Relaxed point defects in Bi6O8S (R-3)

Each is one defect in a periodic cell, named by the atoms that it adds and removes. Nearby atoms may have rearranged, and its site needn't be the most stable one. Unless it was free, the lattice is the bulk crystal's, which may come from another functional.

One Bi vacancy (Bi23O32S4, net moment 1 μB), relaxed in r2SCAN:
59
Lattice="-6.8855 -3.9753 6.8291 0 7.9507 6.8291 0 0 -20.4873" pbc="T T T"
O -1.297 2.389 -16.41
Bi -2.316 -0.304 -15.478
O -3.495 -1.969 -14.874
O -0.083 4.044 -14.675
Bi -4.416 0.073 -11.688
Bi -1.444 5.794 -11.686
O -2.459 0.551 -10.994
O -6.174 -2.491 -10.919
O -2.761 4.196 -10.798
O -4.837 -0.314 -9.552
O -1.069 5.61 -9.367
O -0.942 2.344 -9.225
Bi -2.038 0.201 -9.001
Bi -6.029 -1.866 -8.766
Bi -5.734 1.804 -8.777
Bi -2.322 4.049 -8.661
O -3.512 2.024 -5.792
Bi -1.508 1.873 -4.969
Bi -4.582 3.974 -4.87
Bi -0.904 5.873 -4.877
Bi -4.739 0.349 -4.839
O -2.061 3.82 -4.254
O -2.748 0.12 -4.103
O -5.603 2.305 -4.057
O -5.302 -2.036 -3.996
O -1.044 1.607 -2.771
O -1.924 6.095 -2.832
O -4.305 4.257 -2.697
O -5.131 0.152 -2.617
Bi -2.334 4.073 -2.036
Bi -5.853 -1.911 -1.915
Bi -2.39 0.204 -1.903
Bi -5.6 2.066 -1.765
O -3.434 1.958 -1.282
S -0.096 -0.002 -0.003
S -3.571 5.774 0.045
S -6.812 0.099 0.141
O -3.426 -1.898 1.025
O -5.893 3.153 1.106
O -0.06 3.87 1.297
Bi -0.828 5.756 1.843
Bi -1.111 2.041 1.893
Bi -4.463 4.32 1.929
Bi -4.404 -0.037 2.036
O -2.413 4.483 2.59
O -5.452 -1.688 2.798
O -2.1 -0.315 2.829
O -6.344 1.062 3.177
O -4.228 3.19 3.705
O -0.8 5.933 4.01
O -4.192 0.326 4.26
O -6.772 3.891 4.763
Bi -5.502 2.049 4.865
Bi -2.079 4.157 4.905
Bi -5.751 -2.051 4.968
S -3.521 2.127 6.819
Bi -4.666 4.309 8.826
O -5.396 1.843 9.447
O -5.198 4.043 10.992
